Relaxed structures: P-3m1 Ge2Sb2Te5(0001) on Immm K2PtS2(001)

7 cells of Ge2Sb2Te5(0001) on 4 of K2PtS2(001), with [1-100] along [100]; the film is strained by −1.8% and −5.0% in the plane and +3.5% along its normal. The learned potential PET-MAD placed the film on the substrate, for up to three pairs of terminations. DFT then relaxed up to 6 Å on each side of the interface, with the rest of the substrate held and the rest of the film rigid, and the same atoms of each slab alone.

The interface (28 Ge, 40 K, 20 Pt, 40 S, 28 Sb and 70 Te atoms), relaxed in r2SCAN+rVV10:
226
Lattice="-7.2203 0 0 -3.6101 -14.1144 0 0 0 71.68" pbc="T T F"
K -9.024 -10.58 7.211
K -5.413 -10.58 7.211
K -5.413 -3.523 7.211
K -1.803 -3.523 7.211
Pt -9.029 -14.112 8.729
Pt -5.419 -14.112 8.729
S -7.224 -12.583 8.734
S -3.614 -12.583 8.734
S -7.224 -8.585 8.738
S -3.614 -8.585 8.738
Pt -5.419 -7.055 8.729
Pt -1.809 -7.055 8.729
S -7.224 -5.526 8.734
S -3.614 -5.526 8.734
S -7.224 -1.528 8.738
S -3.614 -1.528 8.738
K -9.031 -10.585 10.623
K -5.421 -10.585 10.623
K -5.421 -3.528 10.623
K -1.811 -3.528 10.623
K -7.219 -7.057 11.618
K -3.609 -7.057 11.618
K -7.219 0 11.618
K -3.609 0 11.618
S -9.025 -12.121 13.438
S -5.415 -12.121 13.438
Pt -7.22 -10.586 13.438
Pt -3.61 -10.586 13.438
S -9.025 -9.05 13.438
S -5.415 -9.05 13.438
S -5.415 -5.064 13.438
S -1.805 -5.064 13.438
Pt -7.22 -3.529 13.438
Pt -3.61 -3.529 13.438
S -5.415 -1.993 13.438
S -1.805 -1.993 13.438
K -7.22 -7.057 15.229
K -3.61 -7.057 15.229
K -3.61 0 15.229
K 0 0 15.229
K -9.025 -10.586 16.301
K -5.415 -10.586 16.301
K -5.415 -3.529 16.301
K -1.805 -3.529 16.301
S -7.22 -12.579 18.092
S -3.61 -12.579 18.092
S -7.22 -8.593 18.092
S -3.61 -8.593 18.092
Pt -5.415 -7.057 18.092
Pt -1.805 -7.057 18.092
S -7.22 -5.522 18.092
S -3.61 -5.522 18.092
S -7.22 -1.536 18.092
S -3.61 -1.536 18.092
Pt -5.415 0 18.092
Pt -1.805 0 18.092
K -9.025 -10.586 19.883
K -5.415 -10.586 19.883
K -5.415 -3.529 19.883
K -1.805 -3.529 19.883
K -7.22 -7.057 20.954
K -3.61 -7.057 20.954
K -3.61 0 20.954
K 0 0 20.954
S -9.025 -12.121 22.745
S -5.415 -12.121 22.745
Pt -7.22 -10.586 22.745
Pt -3.61 -10.586 22.745
S -9.025 -9.05 22.745
S -5.415 -9.05 22.745
S -5.415 -5.064 22.745
S -1.805 -5.064 22.745
Pt -7.22 -3.529 22.745
Pt -3.61 -3.529 22.745
S -5.415 -1.993 22.745
S -1.805 -1.993 22.745
K -7.225 -7.058 24.568
K -3.614 -7.064 24.566
K -3.615 -0.003 24.562
K -0.004 -0.004 24.581
K -9.042 -10.592 25.59
K -5.425 -10.589 25.588
K -5.432 -3.53 25.59
K -1.816 -3.528 25.588
S -7.24 -12.602 27.405
S -7.238 -8.583 27.422
S -3.629 -8.585 27.429
Pt -5.433 -7.064 27.435
Pt -1.823 -7.064 27.435
S -7.239 -5.543 27.427
S -3.628 -5.545 27.414
S -3.63 -1.526 27.41
Pt -5.434 -0.007 27.443
Pt -1.823 -0.007 27.442
S -3.629 -12.6 27.451
S -7.238 -1.528 27.457
K -5.467 -10.6 29.043
K -1.859 -3.536 29.042
K -9.02 -10.579 29.052
K -5.407 -3.556 29.054
Te -3.669 -14.104 31.783
Te -7.277 -8.057 31.785
Te -3.666 -6.035 31.785
Te -3.666 -1.984 31.846
Te -7.277 -12.109 31.85
Te -3.664 -10.053 31.945
Te -7.275 -4.036 31.947
Sb -8.566 -14.107 33.623
Sb -4.878 -12.128 33.638
Sb -8.435 -10.062 33.633
Sb -4.938 -8.013 33.627
Sb -8.546 -6.084 33.628
Sb -4.823 -4.034 33.632
Sb -1.271 -1.968 33.639
Te -6.146 -14.102 35.707
Te -9.736 -12.086 35.681
Te -6.111 -10.065 35.681
Te -2.533 -8.062 35.698
Te -6.143 -6.029 35.698
Te -2.501 -4.026 35.681
Te -6.126 -2.005 35.681
Ge -3.758 -14.108 37.425
Ge -7.368 -12.091 37.425
Ge -3.758 -10.075 37.425
Ge -7.368 -8.059 37.425
Ge -3.758 -6.043 37.425
Ge -7.368 -4.026 37.425
Ge -3.758 -2.01 37.425
Te -8.569 -14.104 39.2
Te -4.959 -12.088 39.2
Te -8.569 -10.072 39.2
Te -4.959 -8.055 39.2
Te -8.569 -6.039 39.2
Te -4.959 -4.023 39.2
Te -1.349 -2.006 39.2
Ge -6.17 -14.109 40.974
Ge -9.78 -12.093 40.974
Ge -6.17 -10.077 40.974
Ge -2.56 -8.06 40.974
Ge -6.17 -6.044 40.974
Ge -2.56 -4.028 40.974
Ge -6.17 -2.011 40.974
Te -3.772 -14.106 42.688
Te -7.382 -12.09 42.688
Te -3.772 -10.073 42.688
Te -7.382 -8.057 42.688
Te -3.772 -6.041 42.688
Te -7.382 -4.024 42.688
Te -3.772 -2.008 42.688
Sb -8.592 -14.11 44.785
Sb -4.982 -12.094 44.785
Sb -8.592 -10.077 44.785
Sb -4.982 -8.061 44.785
Sb -8.592 -6.045 44.785
Sb -4.982 -4.028 44.785
Sb -1.372 -2.012 44.785
Te -6.204 -14.107 46.548
Te -9.814 -12.091 46.548
Te -6.204 -10.074 46.548
Te -2.594 -8.058 46.548
Te -6.204 -6.042 46.548
Te -2.594 -4.025 46.548
Te -6.204 -2.009 46.548
Te -3.719 -14.103 49.77
Te -7.329 -12.087 49.77
Te -3.719 -10.07 49.77
Te -7.329 -8.054 49.77
Te -3.719 -6.038 49.77
Te -7.329 -4.021 49.77
Te -3.719 -2.005 49.77
Sb -8.553 -14.104 51.537
Sb -4.943 -12.088 51.537
Sb -8.553 -10.071 51.537
Sb -4.943 -8.055 51.537
Sb -8.553 -6.039 51.537
Sb -4.943 -4.022 51.537
Sb -1.333 -2.006 51.537
Te -6.15 -14.104 53.639
Te -9.76 -12.088 53.639
Te -6.15 -10.072 53.639
Te -2.539 -8.055 53.639
Te -6.15 -6.039 53.639
Te -2.539 -4.023 53.639
Te -6.15 -2.006 53.639
Ge -3.758 -14.108 55.356
Ge -7.368 -12.091 55.356
Ge -3.758 -10.075 55.356
Ge -7.368 -8.059 55.356
Ge -3.758 -6.043 55.356
Ge -7.368 -4.026 55.356
Ge -3.758 -2.01 55.356
Te -8.569 -14.104 57.13
Te -4.959 -12.088 57.13
Te -8.569 -10.072 57.13
Te -4.959 -8.055 57.13
Te -8.569 -6.039 57.13
Te -4.959 -4.023 57.13
Te -1.349 -2.006 57.13
Ge -6.17 -14.109 58.904
Ge -9.78 -12.093 58.904
Ge -6.17 -10.077 58.904
Ge -2.56 -8.06 58.904
Ge -6.17 -6.044 58.904
Ge -2.56 -4.028 58.904
Ge -6.17 -2.011 58.904
Te -3.796 -14.104 60.61
Te -7.406 -12.088 60.61
Te -3.796 -10.071 60.61
Te -7.406 -8.055 60.61
Te -3.796 -6.039 60.61
Te -7.406 -4.022 60.61
Te -3.796 -2.006 60.61
Sb -8.636 -14.106 62.7
Sb -5.025 -12.09 62.7
Sb -8.636 -10.073 62.7
Sb -5.025 -8.057 62.7
Sb -8.636 -6.041 62.7
Sb -5.025 -4.024 62.7
Sb -1.415 -2.008 62.7
Te -6.26 -14.103 64.469
Te -9.87 -12.086 64.469
Te -6.26 -10.07 64.469
Te -2.649 -8.054 64.469
Te -6.26 -6.037 64.469
Te -2.649 -4.021 64.469
Te -6.26 -2.005 64.469

The strained slab of P-3m1 Ge2Sb2Te5(0001) alone (28 Ge, 28 Sb and 70 Te atoms), relaxed in r2SCAN+rVV10:
126
Lattice="-7.2203 0 0 -3.6101 -14.1144 0 0 0 46.08" pbc="T T F"
Te -3.684 -14.104 6.745
Te -7.294 -12.088 6.745
Te -3.684 -10.071 6.745
Te -7.295 -8.054 6.745
Te -3.684 -6.037 6.745
Te -7.294 -4.02 6.745
Te -3.684 -2.004 6.745
Sb -8.513 -14.105 8.504
Sb -4.902 -12.089 8.504
Sb -8.512 -10.073 8.503
Sb -4.902 -8.056 8.504
Sb -8.512 -6.038 8.504
Sb -4.902 -4.022 8.503
Sb -1.292 -2.006 8.504
Te -6.143 -14.101 10.59
Te -9.753 -12.085 10.59
Te -6.143 -10.068 10.59
Te -2.533 -8.052 10.59
Te -6.143 -6.035 10.59
Te -2.533 -4.019 10.59
Te -6.143 -2.003 10.59
Ge -3.771 -14.106 12.303
Ge -7.382 -12.09 12.303
Ge -3.771 -10.073 12.303
Ge -7.382 -8.057 12.303
Ge -3.772 -6.041 12.303
Ge -7.382 -4.024 12.303
Ge -3.771 -2.008 12.303
Te -8.583 -14.103 14.077
Te -4.972 -12.086 14.077
Te -8.583 -10.07 14.077
Te -4.972 -8.054 14.077
Te -8.583 -6.037 14.077
Te -4.973 -4.021 14.077
Te -1.362 -2.005 14.077
Ge -6.184 -14.107 15.852
Ge -9.794 -12.091 15.852
Ge -6.184 -10.075 15.852
Ge -2.574 -8.059 15.852
Ge -6.184 -6.042 15.852
Ge -2.574 -4.026 15.852
Ge -6.184 -2.01 15.852
Te -3.785 -14.104 17.566
Te -7.395 -12.088 17.566
Te -3.785 -10.072 17.566
Te -7.395 -8.055 17.566
Te -3.785 -6.039 17.566
Te -7.395 -4.022 17.566
Te -3.785 -2.006 17.566
Sb -8.606 -14.108 19.663
Sb -4.995 -12.092 19.663
Sb -8.606 -10.075 19.663
Sb -4.995 -8.059 19.663
Sb -8.606 -6.043 19.663
Sb -4.995 -4.026 19.663
Sb -1.385 -2.01 19.663
Te -6.217 -14.105 21.426
Te -9.828 -12.089 21.426
Te -6.217 -10.073 21.426
Te -2.607 -8.056 21.426
Te -6.217 -6.04 21.426
Te -2.607 -4.024 21.426
Te -6.217 -2.007 21.426
Te -3.733 -14.101 24.648
Te -7.343 -12.085 24.648
Te -3.733 -10.069 24.648
Te -7.343 -8.052 24.648
Te -3.733 -6.036 24.648
Te -7.343 -4.02 24.648
Te -3.733 -2.003 24.648
Sb -8.567 -14.102 26.415
Sb -4.957 -12.086 26.415
Sb -8.567 -10.069 26.415
Sb -4.956 -8.053 26.415
Sb -8.567 -6.037 26.415
Sb -4.956 -4.02 26.415
Sb -1.346 -2.004 26.415
Te -6.163 -14.103 28.517
Te -9.773 -12.086 28.517
Te -6.163 -10.07 28.517
Te -2.553 -8.054 28.517
Te -6.163 -6.037 28.517
Te -2.553 -4.021 28.517
Te -6.163 -2.005 28.517
Ge -3.771 -14.106 30.234
Ge -7.382 -12.09 30.234
Ge -3.771 -10.073 30.234
Ge -7.382 -8.057 30.234
Ge -3.772 -6.041 30.234
Ge -7.382 -4.024 30.234
Ge -3.771 -2.008 30.234
Te -8.583 -14.103 32.008
Te -4.972 -12.086 32.008
Te -8.583 -10.07 32.008
Te -4.972 -8.054 32.008
Te -8.583 -6.037 32.008
Te -4.973 -4.021 32.008
Te -1.362 -2.005 32.008
Ge -6.184 -14.107 33.782
Ge -9.794 -12.091 33.782
Ge -6.184 -10.075 33.782
Ge -2.574 -8.059 33.782
Ge -6.184 -6.042 33.782
Ge -2.574 -4.026 33.782
Ge -6.184 -2.01 33.782
Te -3.809 -14.102 35.487
Te -7.419 -12.086 35.487
Te -3.809 -10.07 35.487
Te -7.419 -8.053 35.487
Te -3.809 -6.037 35.487
Te -7.42 -4.021 35.487
Te -3.809 -2.004 35.487
Sb -8.649 -14.104 37.577
Sb -5.039 -12.088 37.577
Sb -8.649 -10.072 37.577
Sb -5.039 -8.055 37.577
Sb -8.649 -6.039 37.577
Sb -5.039 -4.023 37.577
Sb -1.429 -2.006 37.577
Te -6.273 -14.101 39.346
Te -9.883 -12.085 39.346
Te -6.273 -10.068 39.346
Te -2.663 -8.052 39.346
Te -6.273 -6.035 39.346
Te -2.663 -4.019 39.346
Te -6.273 -2.003 39.346
